Relaxed crystal structures

SrZr2NbN5 (P63/mmc), relaxed in r2SCAN:
{"group": "P6_3/mmc", "cell": {"a": 3.427, "c": 23.968}, "sites": [["Sr", "2a", 0, 0, 0], ["Zr", "4f", "1/3", "2/3", 0.1238], ["Nb", "2b", 0, 0, 0.25], ["N", "2c", "1/3", "2/3", 0.25], ["N", "4e", 0, 0, 0.1648], ["N", "4f", "1/3", "2/3", 0.5732]]}

SrZr2NbN5 (Cmcm), relaxed in r2SCAN:
{"group": "Cmcm", "cell": {"a": 3.207, "b": 10.591, "c": 13.936}, "sites": [["Sr", "4c", 0, 0.5202, 0.25], ["Nb", "4a", 0, 0, 0], ["Zr", "8f", 0, 0.2652, 0.114], ["N", "4c", 0, 0.2002, 0.25], ["N", "8f", 0, 0.3755, 0.5491], ["N", "8f", 0, 0.1028, 0.6251]]}

SrZr2NbN5 (Cmc21), relaxed in r2SCAN:
{"group": "Cmc2_1", "cell": {"a": 3.192, "b": 10.767, "c": 13.808}, "sites": [["Sr", "4a", 0, 0.5182, 0.25], ["Zr", "4a", 0, 0.0001, -0.0018], ["Nb", "4a", 0, 0.2626, 0.1184], ["Zr", "4a", 0, 0.2662, 0.3897], ["N", "4a", 0, 0.1991, 0.2432], ["N", "4a", 0, 0.3651, 0.5525], ["N", "4a", 0, 0.3707, 0.9478], ["N", "4a", 0, 0.1184, 0.6315], ["N", "4a", 0, 0.1083, 0.8689]]}

SrZr2NbN5 (C2/m), relaxed in r2SCAN:
{"group": "C2/m", "cell": {"a": 10.729, "b": 3.202, "c": 14.827, "beta": 111.85}, "sites": [["Sr", "4i", 0.4892, 0, 0.188], ["Nb", "4i", 0.1652, 0, 0.0579], ["Zr", "4i", 0.3097, 0, 0.329], ["Zr", "4i", 0.1014, 0, 0.4414], ["N", "4i", 0.1697, 0, 0.1909], ["N", "4i", 0.7925, 0, 0.0809], ["N", "4i", 0.9314, 0, 0.3153], ["N", "4i", 0.7154, 0, 0.4026], ["N", "2b", 0, 0.5, 0], ["N", "2d", 0, 0.5, 0.5]]}

SrZr2NbN5 (P21/c), relaxed in r2SCAN:
{"group": "P2_1/c", "cell": {"a": 5.605, "b": 13.825, "c": 6.396, "beta": 106.61}, "sites": [["Sr", "4e", 0.0377, 0.2499, 0.5083], ["Zr", "4e", 0.0084, 0.0023, 0.2552], ["Nb", "4e", 0.5302, 0.1196, 0.382], ["Zr", "4e", 0.5277, 0.1103, 0.8793], ["N", "4e", 0.3989, 0.2448, 0.3486], ["N", "4e", 0.7393, 0.9441, 0.4385], ["N", "4e", 0.733, 0.9505, 0.9291], ["N", "4e", 0.7723, 0.131, 0.2027], ["N", "4e", 0.7736, 0.1312, 0.6828]]}

SrZr2NbN5 (P21/c), relaxed in r2SCAN:
{"group": "P2_1/c", "cell": {"a": 5.603, "b": 13.832, "c": 6.392, "beta": 106.59}, "sites": [["Sr", "4e", 0.037, 0.2516, 0.2594], ["Zr", "2a", 0, 0, 0], ["Zr", "2c", 0, 0, 0.5], ["Nb", "4e", 0.5291, 0.1191, 0.1318], ["Zr", "4e", 0.5283, 0.1108, 0.6342], ["N", "4e", 0.3984, 0.2443, 0.1003], ["N", "4e", 0.7407, 0.9436, 0.1833], ["N", "4e", 0.7329, 0.9511, 0.6848], ["N", "4e", 0.7725, 0.1311, 0.9544], ["N", "4e", 0.7732, 0.1311, 0.433]]}

SrZr2NbN5 (Pnma), relaxed in r2SCAN:
{"group": "Pnma", "cell": {"a": 13.848, "b": 3.19, "c": 10.745}, "sites": [["Sr", "4c", 0.2508, 0.25, 0.2685], ["Zr", "4c", 1.0042, 0.25, 0.7529], ["Nb", "4c", 0.119, 0.25, 0.0122], ["Zr", "4c", 0.3895, 0.25, 0.0169], ["N", "4c", 0.2441, 0.25, 0.9499], ["N", "4c", 0.5491, 0.25, 0.12], ["N", "4c", 0.9442, 0.25, 0.1156], ["N", "4c", 0.6323, 0.25, 0.8575], ["N", "4c", 0.8698, 0.25, 0.8684]]}

SrZr2NbN5 (Pbca), relaxed in r2SCAN:
{"group": "Pbca", "cell": {"a": 6.397, "b": 10.739, "c": 13.836}, "sites": [["Sr", "8c", 0.6248, 0.2688, 0.2523], ["Zr", "8c", 0.6211, 0.7548, 0.0027], ["Nb", "8c", 0.6257, 0.0156, 0.1198], ["Zr", "8c", 0.1281, 0.0133, 0.1101], ["N", "8c", 0.6261, 0.9495, 0.245], ["N", "8c", 0.621, 0.1201, 0.9433], ["N", "8c", 0.1292, 0.1159, 0.9512], ["N", "8c", 0.8654, 0.1363, 0.131], ["N", "8c", 0.3862, 0.1369, 0.1311]]}

SrZr2NbN5 (C2/m), relaxed in r2SCAN:
{"group": "C2/m", "cell": {"a": 10.731, "b": 3.207, "c": 15.068, "beta": 111.37}, "sites": [["Sr", "4i", 0.4843, 0, 0.1898], ["Zr", "4i", 0.1612, 0, 0.0458], ["Nb", "4i", 0.303, 0, 0.3294], ["Zr", "4i", 0.0993, 0, 0.4421], ["N", "4i", 0.1792, 0, 0.212], ["N", "4i", 0.8056, 0, 0.0837], ["N", "4i", 0.9223, 0, 0.3205], ["N", "4i", 0.7144, 0, 0.4036], ["N", "2b", 0, 0.5, 0], ["N", "2d", 0, 0.5, 0.5]]}

SrZr2NbN5 (P-1), relaxed in r2SCAN:
{"group": "P-1", "cell": {"a": 5.613, "b": 6.422, "c": 14.921, "alpha": 89.71, "beta": 110.66, "gamma": 107.32}, "sites": [["Sr", "2i", 0.9796, 0.2423, 0.19], ["Sr", "2i", 0.9743, 0.7412, 0.1892], ["Nb", "2i", 0.3352, 0.0616, 0.0579], ["Zr", "2i", 0.3216, 0.5692, 0.0471], ["Zr", "2i", 0.6096, 0.1497, 0.3279], ["Nb", "2i", 0.6142, 0.6512, 0.3281], ["Zr", "2i", 0.2005, 0.0498, 0.4425], ["Zr", "2i", 0.2019, 0.5499, 0.4415], ["N", "2i", 0.3393, 0.0822, 0.1932], ["N", "2i", 0.3599, 0.5879, 0.2087], ["N", "2i", 0.6002, 0.3913, 0.0815], ["N", "2i", 0.6002, 0.9099, 0.0831], ["N", "2i", 0.8532, 0.4734, 0.3182], ["N", "2i", 0.8542, 0.9544, 0.3176], ["N", "2i", 0.4276, 0.3597, 0.4026], ["N", "2i", 0.4299, 0.8568, 0.4033], ["N", "2i", -0.0111, 0.2427, -0.0034], ["N", "2i", -0.0065, 0.2471, 0.4961]]}
